Relaxed surfaces of Cu37Ga9Si6 (R3m)

Miller indices refer to the conventional cell with roughly a = 12.1 Å, c = 14.9 Å. A slab's termination, or an adsorbate's site, needn't be the most stable one. Unless it was free, the lattice is the bulk crystal's, which may come from another functional.

A (01-12) slab (74 Cu, 18 Ga and 12 Si atoms), relaxed in r2SCAN with the first 36 atoms held:
104
Lattice="8.5832 0 0 0 12.1592 0 0 0 24.8791" pbc="T T F"
Cu 5.185 0 10.611
Ga 0.992 6.08 10.821
Si 1.616 2.059 11.077
Cu 5.831 3.969 11.134
Cu 5.831 8.19 11.134
Si 1.616 10.1 11.077
Cu 2.82 0 11.431
Ga 6.95 1.621 11.437
Ga 6.95 10.538 11.437
Cu 2.701 4.282 11.479
Cu 2.701 7.877 11.479
Cu 4.24 2.131 11.551
Cu 8.549 3.917 11.557
Si 4.439 6.08 11.581
Cu 8.549 8.242 11.557
Cu 4.24 10.028 11.551
Cu 6.939 6.08 11.676
Cu 0.36 0 11.75
Si 4.532 0 13.129
Cu 4.339 3.952 13.237
Cu 0.237 6.08 13.237
Cu 4.339 8.207 13.237
Cu 2.603 1.584 13.328
Cu 8.57 2.168 13.283
Cu 2.816 6.08 13.297
Cu 8.57 9.992 13.283
Cu 2.603 10.576 13.328
Cu 7.039 0 13.359
Si 7.014 4.262 13.393
Si 7.014 7.897 13.393
Cu 5.819 2.08 13.673
Cu 5.819 10.079 13.673
Ga 1.683 3.962 13.769
Ga 1.683 8.197 13.769
Cu 5.337 6.08 13.953
Cu 0.833 0 14.256
Cu 0.061 0 7.23
Si 4.654 6.08 7.158
Cu 2.785 0 7.304
Si 6.936 1.786 7.309
Cu 4.22 2.186 7.28
Cu 8.425 3.768 7.289
Cu 2.825 4.57 7.307
Cu 2.825 7.589 7.307
Cu 8.425 8.391 7.289
Cu 4.22 9.974 7.28
Si 6.936 10.373 7.309
Ga 1.675 2.138 7.378
Cu 7.091 6.08 7.382
Ga 1.675 10.021 7.378
Cu 5.841 3.995 7.529
Cu 5.841 8.165 7.529
Cu 5.25 0 7.832
Cu 0.872 6.08 8.04
Cu 7.26 0 9.284
Ga 4.026 3.788 9.328
Ga 4.026 8.371 9.328
Cu 1.196 0 9.435
Cu 3.315 1.309 9.365
Cu 5.788 2.111 9.36
Cu 8.388 2.148 9.408
Cu 1.488 3.925 9.358
Ga 7.543 4.595 9.359
Cu 3.024 6.08 9.443
Ga 7.543 7.564 9.359
Cu 1.488 8.234 9.358
Cu 5.788 10.048 9.36
Cu 8.388 10.011 9.408
Cu 3.315 10.85 9.365
Cu 5.509 6.08 9.488
Cu 5.478 0 15.354
Ga 4.003 2.301 15.392
Cu 5.82 3.97 15.409
Cu 3.43 4.819 15.4
Cu 1.275 6.08 15.423
Cu 7.309 6.08 15.354
Cu 3.43 7.34 15.4
Cu 5.82 8.189 15.409
Ga 4.003 9.858 15.392
Cu 2.996 0 15.46
Ga 7.559 1.481 15.462
Cu 1.496 2.124 15.514
Cu 8.399 3.928 15.453
Cu 8.399 8.231 15.453
Cu 1.496 10.035 15.514
Ga 7.559 10.678 15.462
Cu 5.203 6.08 16.808
Ga 0.988 0 17.176
Cu 5.826 2.082 17.232
Si 1.697 3.981 17.212
Si 1.697 8.178 17.212
Cu 5.826 10.077 17.232
Cu 7.139 0 17.484
Cu 2.914 1.636 17.544
Cu 8.505 2.369 17.535
Cu 4.144 3.888 17.508
Cu 2.755 6.08 17.487
Cu 4.144 8.271 17.508
Cu 8.505 9.79 17.535
Cu 2.914 10.523 17.544
Si 4.674 0 17.636
Cu 0.139 6.08 17.553
Ga 6.87 4.393 17.653
Ga 6.87 7.767 17.653

A (10-11) slab (74 Cu, 18 Ga and 12 Si atoms), relaxed in r2SCAN with the first 52 atoms held:
104
Lattice="8.5832 0 0 0.0293 8.5832 0 0 0 31.1766" pbc="T T F"
Si 7.014 1.574 11.443
Si 1.645 6.962 11.358
Cu 4.339 1.244 11.551
Cu 7.353 4.248 11.551
Cu 1.25 4.339 11.642
Cu 4.269 7.348 11.642
Ga 1.683 1.628 11.921
Ga 6.979 6.906 11.921
Cu 3.42 3.387 12.481
Cu 5.214 5.175 12.481
Cu 8.57 0.013 12.843
Cu 5.809 2.784 13.075
Cu 2.849 5.754 13.062
Cu 5.819 0.227 13.181
Cu 8.366 2.765 13.181
Cu 0.389 5.979 13.288
Cu 2.632 8.215 13.288
Ga 3.98 1.62 14.21
Ga 6.979 4.609 14.21
Si 1.645 4.046 14.264
Si 4.561 6.952 14.264
Cu 1.474 1.539 14.427
Cu 7.068 7.114 14.427
Cu 4.269 4.329 14.651
Ga 7.563 1.024 14.887
Cu 0.862 7.748 15.063
Cu 2.632 5.971 15.524
Cu 5.86 2.733 15.653
Cu 3.058 0.002 15.903
Cu 5.515 0.015 15.916
Cu 8.579 3.069 15.916
Cu 8.6 5.525 15.903
Cu 2.73 2.755 16.118
Cu 5.849 5.863 16.118
Ga 1.021 1.017 16.921
Ga 7.592 7.566 16.921
Cu 4.368 4.229 17.13
Cu 1.503 7.104 17.435
Si 4.469 1.554 17.46
Cu 6.969 1.62 17.527
Si 7.044 4.12 17.46
Ga 1.712 4.598 17.515
Ga 4.009 6.887 17.515
Cu 0.266 2.722 18.633
Cu 5.889 8.326 18.633
Cu 2.73 0.208 18.656
Cu 2.845 2.765 18.675
Cu 5.838 5.747 18.675
Cu 8.395 5.854 18.656
Cu 8.579 0.005 18.97
Cu 5.367 3.227 19.139
Cu 3.449 5.151 19.276
Cu 5.772 2.821 7.319
Cu 3.079 0.168 7.638
Cu 2.681 2.579 7.622
Cu 8.434 5.505 7.638
Cu 6.025 5.911 7.622
Cu 0.147 3.116 7.697
Cu 5.496 8.447 7.697
Ga 0.901 0.934 8.108
Ga 7.676 7.686 8.108
Cu 4.344 4.253 8.542
Ga 1.905 4.691 8.527
Ga 3.915 6.695 8.527
Cu 1.483 7.125 8.776
Cu 7.062 1.526 8.891
Si 4.492 1.623 8.902
Si 6.974 4.096 8.902
Cu 2.675 0.201 10.126
Cu 2.803 2.843 10.127
Cu 5.76 5.79 10.127
Cu 8.402 5.908 10.126
Cu 0.235 2.674 10.18
Cu 5.938 8.358 10.18
Cu 8.581 0.002 10.378
Cu 5.318 3.276 10.58
Cu 3.325 5.276 10.612
Si 1.697 6.91 19.89
Cu 4.429 1.209 20.123
Cu 7.388 4.159 20.123
Si 7.084 1.505 20.205
Cu 1.266 4.321 20.256
Cu 4.287 7.332 20.256
Ga 1.68 1.627 20.576
Ga 6.98 6.909 20.576
Cu 3.501 3.348 20.975
Cu 5.253 5.094 20.975
Cu 0.35 8.261 21.363
Cu 2.858 5.744 21.518
Cu 5.899 2.694 21.867
Cu 5.526 0.164 22.03
Cu 8.43 3.058 22.03
Cu 0.421 5.707 22.272
Cu 2.904 8.181 22.272
Ga 3.839 1.784 22.906
Si 1.927 3.857 22.86
Ga 6.816 4.751 22.906
Si 4.748 6.669 22.86
Cu 1.43 1.509 23.05
Cu 7.099 7.158 23.05
Cu 4.309 4.289 23.142
Ga 7.564 1.023 23.173
Cu 0.84 7.77 23.643
Cu 2.567 6.037 23.792
